Computed properties of V3C2F (P-4m2)

This crystal was derived from Ti3C2F (P-4m2; itself a randomly generated crystal) by replacing Ti by V.

How was it computed?
VASP relaxed the cell in PBE, with PBE PAW potentials (C, F, V_sv), a 520 eV cutoff, Gaussian smearing of 0.1 eV. That geometry also served for r2SCAN (VASP). A copy was also relaxed with the machine-learned potential PET-OMat-S.

Computing times, on virtual CPUs of a shared server
Method | k-points | One run
PBE (VASP) | 13×13×5 | 4.1 min on 1 CPU
r2SCAN (VASP) | 13×13×5 | 6.8 min on 2 CPUs
PET-OMat-S | n/a | under 1 s on 1 CPU
One run is the wall time to compute the 6-atom cell from scratch, at fixed geometry with those k-points, plus any analysis of its bands, orbitals and charges, which differs between methods.

The density of states is a broadened average over interpolated bands, and can be 20% or more from the value at the Fermi level itself. The formation energy's elemental references include diamond-cubic C. Bulk V3C2F was computed with parallel spins. At its relaxed geometry under PBE, the lower of two antiparallel starts ends within 15 meV per magnetic atom, so the true order is left open.

Where are the atoms?
data_V3C2F
_symmetry_space_group_name_H-M 'P-4m2'
_symmetry_Int_Tables_number 115
_cell_length_a 2.777
_cell_length_b 2.777
_cell_length_c 8.083
_cell_angle_alpha 90
_cell_angle_beta 90
_cell_angle_gamma 90
loop_
_atom_site_label
_atom_site_fract_x
_atom_site_fract_y
_atom_site_fract_z
C1 0 0.5 0.3123
F1 0 0 0
V1 0.5 0 0.2144
V2 0 0 0.5

What is known of its stability?
At 0 K, PET-OMat-S finds no imaginary vibration in a supercell of 24 atoms.

What does the calculation predict?
Formation energy (eV/atom): PBE gives −0.573
Spin moment per atom (μB): PBE gives 0.31, r2SCAN gives 0.52
Volume per atom (Å³): PBE gives 10.39, PET-OMat-S gives 10.97
Bulk modulus (GPa): PET-OMat-S gives 153
Density of states at E_F (states/eV per atom): PBE gives 0.84, r2SCAN gives 0.56

It has no band gap in PBE, and the states at the Fermi level are mainly V d.